Relaxed structures: Fm-3m Pt(111) on I4122 CdAs2(110)

8 cells of Pt(111) on 2 of CdAs2(110), with [1-21] along [001]; the film is strained by +1.6% and −2.5% in the plane and +0.7% along its normal. The learned potential PET-MAD placed the film on the substrate, for up to three pairs of terminations. DFT then relaxed up to 6 Å on each side of the interface, with the rest of the substrate held and the rest of the film rigid, and the same atoms of each slab alone.

The interface (As32Cd16Pt48), relaxed in r2SCAN+rVV10:
96
Lattice="4.7008 0 0 0 11.3092 0 0 0 48" pbc="T T F"
Cd 0.021 11.258 6.877
As 0.635 4.64 8.216
As 4.064 6.673 8.212
As 1.862 1.122 8.344
As 2.836 10.188 8.358
Cd 3.63 2.998 9.392
Cd 1.07 8.304 9.399
As 0.577 1.075 10.42
As 1.734 4.602 10.386
As 2.966 6.702 10.386
As 4.131 10.235 10.43
Cd 2.35 0 12.165
Cd 0 5.655 12.165
As 4.113 1.071 13.921
As 2.938 4.583 13.921
As 1.763 6.726 13.921
As 0.588 10.238 13.921
Cd 1.175 2.827 14.992
Cd 3.526 8.482 14.992
As 2.938 1.071 16.063
As 4.113 4.583 16.063
As 0.588 6.726 16.063
As 1.763 10.238 16.063
Cd 0 0 17.819
Cd 2.35 5.655 17.819
As 1.763 1.071 19.575
As 0.588 4.583 19.575
As 4.113 6.726 19.575
As 2.938 10.238 19.575
Cd 3.526 2.827 20.647
Cd 1.175 8.482 20.647
As 0.588 1.071 21.718
As 1.763 4.583 21.718
As 2.938 6.726 21.718
As 4.113 10.238 21.718
Cd 0.135 6.169 23.559
Cd 2.363 11.16 23.592
Cd 0.617 2.835 24.176
As 2.891 3.858 24.992
As 0.6 9.689 25.047
As 2.303 6.238 25.167
As 4.29 0.569 25.304
Cd 3.803 8.052 26.818
As 1.872 9.693 27.171
As 1.01 6.411 27.324
Cd 2.25 2.887 27.374
As 3.063 0.429 27.489
As 0.005 4.239 27.906
Pt 1.571 6.898 29.621
Pt 1.512 9.662 29.561
Pt 3.949 11.115 29.61
Pt 1.577 1.191 29.672
Pt 3.893 8.303 29.664
Pt 3.924 2.591 29.795
Pt 1.567 4.052 29.812
Pt 3.86 5.524 29.774
Pt 3.139 9.69 31.946
Pt 0.783 11.078 31.942
Pt 3.144 1.176 32.039
Pt 3.159 6.878 32
Pt 0.814 8.281 31.965
Pt 0.808 2.587 32.081
Pt 3.152 4.03 32.073
Pt 0.805 5.469 32.065
Pt 0.027 9.68 34.249
Pt 0.036 1.17 34.295
Pt 2.396 2.601 34.316
Pt 0.046 4.032 34.324
Pt 2.395 5.465 34.297
Pt 0.035 6.884 34.295
Pt 2.38 8.286 34.273
Pt 2.374 11.072 34.272
Pt 1.617 1.203 36.548
Pt 3.968 2.616 36.548
Pt 1.617 4.03 36.548
Pt 3.968 5.444 36.548
Pt 1.617 6.857 36.548
Pt 3.968 8.271 36.548
Pt 1.617 9.685 36.548
Pt 3.968 11.098 36.548
Pt 3.197 1.203 38.811
Pt 0.846 2.616 38.811
Pt 3.197 4.03 38.811
Pt 0.846 5.444 38.811
Pt 3.197 6.857 38.811
Pt 0.846 8.271 38.811
Pt 3.197 9.684 38.811
Pt 0.846 11.098 38.811
Pt 0.071 1.205 41.114
Pt 2.421 2.619 41.114
Pt 0.071 4.033 41.114
Pt 2.421 5.446 41.114
Pt 0.071 6.86 41.114
Pt 2.421 8.274 41.114
Pt 0.071 9.687 41.114
Pt 2.421 11.101 41.114

The strained slab of Fm-3m Pt(111) alone (Pt48), relaxed in r2SCAN+rVV10:
48
Lattice="4.7008 0 0 0 11.3092 0 0 0 25.6" pbc="T T F"
Pt 1.592 1.236 7.143
Pt 3.942 2.65 7.143
Pt 1.592 4.064 7.143
Pt 3.942 5.479 7.143
Pt 1.592 6.892 7.143
Pt 3.942 8.306 7.142
Pt 1.592 9.719 7.142
Pt 3.942 11.132 7.142
Pt 3.187 1.232 9.428
Pt 0.837 2.646 9.428
Pt 3.188 4.06 9.428
Pt 0.837 5.473 9.428
Pt 3.187 6.887 9.428
Pt 0.836 8.301 9.428
Pt 3.186 9.714 9.428
Pt 0.836 11.128 9.428
Pt 0.075 1.229 11.681
Pt 2.425 2.643 11.681
Pt 0.075 4.056 11.681
Pt 2.425 5.47 11.681
Pt 0.075 6.883 11.681
Pt 2.425 8.297 11.681
Pt 0.075 9.711 11.681
Pt 2.425 11.125 11.681
Pt 1.665 1.227 13.932
Pt 4.015 2.641 13.932
Pt 1.665 4.055 13.932
Pt 4.015 5.468 13.932
Pt 1.665 6.882 13.932
Pt 4.015 8.296 13.932
Pt 1.665 9.709 13.932
Pt 4.015 11.123 13.932
Pt 3.244 1.227 16.195
Pt 0.894 2.641 16.195
Pt 3.244 4.054 16.195
Pt 0.894 5.468 16.195
Pt 3.244 6.882 16.195
Pt 0.894 8.295 16.195
Pt 3.244 9.709 16.195
Pt 0.894 11.123 16.195
Pt 0.118 1.23 18.498
Pt 2.469 2.643 18.498
Pt 0.118 4.057 18.498
Pt 2.469 5.471 18.498
Pt 0.118 6.884 18.498
Pt 2.469 8.298 18.498
Pt 0.118 9.712 18.498
Pt 2.469 11.125 18.498
